Relaxed structures: Cu(111) on TaN(11−20) (ε-TaN structure)

The metal film is strained to fit the substrate, and the learned potential PET-MAD placed it. DFT then relaxed the substrate's upper half and the film's two nearest planes, with the rest of the film rigid.

The substrate's slab alone (36 N and 36 Ta atoms), relaxed in r2SCAN+rVV10:
72
Lattice="0 8.7128 0 -8.9876 0 0 0 0 28.43" pbc="T T F"
N -7.264 0 5.5
N -1.728 0 5.5
N -7.264 2.904 5.5
N -1.728 2.905 5.5
N -7.264 5.808 5.5
N -1.728 5.809 5.5
Ta -6.167 1.452 6.363
Ta -2.825 1.452 6.363
Ta -6.167 4.356 6.363
Ta -2.825 4.356 6.363
Ta -6.167 7.26 6.363
Ta -2.825 7.261 6.363
N -4.496 0 6.464
Ta -0.002 0 6.491
N -4.496 2.904 6.464
Ta -0.002 2.905 6.491
N -4.496 5.808 6.464
Ta -0.002 5.809 6.491
Ta -4.494 0 8.682
Ta -4.494 2.904 8.682
Ta -4.494 5.808 8.682
Ta -7.449 1.452 8.846
Ta -1.54 1.452 8.845
Ta -7.449 4.356 8.846
Ta -1.54 4.356 8.845
Ta -7.449 7.26 8.846
Ta -1.54 7.26 8.845
N -0.001 0 9.249
N -0.001 2.904 9.249
N -0.001 5.808 9.249
N -6.259 0 9.819
N -2.729 0 9.819
N -6.259 2.904 9.819
N -2.729 2.904 9.819
N -6.259 5.809 9.819
N -2.729 5.809 9.819
Ta -0.001 0 11.334
Ta -0.001 2.904 11.334
Ta -0.001 5.808 11.334
Ta -5.989 1.452 11.402
Ta -2.999 1.452 11.402
Ta -5.989 4.356 11.402
Ta -2.999 4.356 11.402
Ta -5.989 7.261 11.402
Ta -2.999 7.261 11.402
N -4.494 0 12.217
N -4.494 2.904 12.217
N -4.494 5.809 12.217
N -7.25 0 12.343
N -1.74 0 12.343
N -7.25 2.904 12.343
N -1.74 2.904 12.343
N -7.25 5.808 12.343
N -1.74 5.808 12.343
Ta -7.453 1.452 13.95
Ta -7.453 4.356 13.95
Ta -7.453 7.26 13.95
Ta -4.495 1.451 14.003
Ta -1.536 1.452 13.95
Ta -4.495 4.356 14.003
Ta -1.536 4.356 13.95
Ta -4.495 7.26 14.003
Ta -1.536 7.261 13.95
N -0.001 0 14.48
N -0.001 2.904 14.48
N -0.001 5.808 14.48
N -5.987 -0.001 14.605
N -3.003 -0.001 14.606
N -5.987 2.904 14.605
N -3.003 2.904 14.606
N -5.987 5.808 14.605
N -3.003 5.808 14.606

The strained film alone (60 Cu atoms), relaxed in r2SCAN+rVV10:
60
Lattice="0 8.7128 0 -8.9876 0 0 0 0 28.43" pbc="T T F"
Cu -2.084 0.339 16.818
Cu -4.481 0.92 16.818
Cu -6.877 1.501 16.818
Cu -0.286 2.082 16.818
Cu -2.683 2.663 16.818
Cu -5.08 3.244 16.818
Cu -7.476 3.825 16.818
Cu -0.886 4.405 16.818
Cu -3.282 4.986 16.818
Cu -5.679 5.567 16.818
Cu -8.076 6.148 16.818
Cu -1.485 6.729 16.818
Cu -3.881 7.31 16.818
Cu -6.278 7.891 16.818
Cu -8.675 8.471 16.818
Cu -5.846 0.529 18.899
Cu -8.243 1.11 18.899
Cu -1.652 1.691 18.899
Cu -4.049 2.271 18.899
Cu -6.445 2.852 18.899
Cu -8.842 3.433 18.899
Cu -2.251 4.014 18.899
Cu -4.648 4.595 18.899
Cu -7.045 5.176 18.899
Cu -0.454 5.756 18.899
Cu -2.85 6.337 18.899
Cu -5.247 6.918 18.899
Cu -7.644 7.499 18.899
Cu -1.053 8.08 18.899
Cu -3.45 8.661 18.899
Cu -7.215 0.138 20.983
Cu -0.624 0.719 20.983
Cu -3.021 1.3 20.983
Cu -5.417 1.881 20.983
Cu -7.814 2.462 20.983
Cu -1.223 3.042 20.983
Cu -3.62 3.623 20.983
Cu -6.016 4.204 20.983
Cu -8.413 4.785 20.983
Cu -1.822 5.366 20.983
Cu -4.219 5.947 20.983
Cu -6.615 6.528 20.983
Cu -0.025 7.108 20.983
Cu -2.421 7.689 20.983
Cu -4.818 8.27 20.983
Cu -2.022 0.332 23.039
Cu -4.419 0.913 23.039
Cu -6.815 1.493 23.039
Cu -0.224 2.074 23.039
Cu -2.621 2.655 23.039
Cu -5.018 3.236 23.039
Cu -7.414 3.817 23.039
Cu -0.824 4.398 23.039
Cu -3.22 4.979 23.039
Cu -5.617 5.559 23.039
Cu -8.014 6.14 23.039
Cu -1.423 6.721 23.039
Cu -3.819 7.302 23.039
Cu -6.216 7.883 23.039
Cu -8.613 8.464 23.039
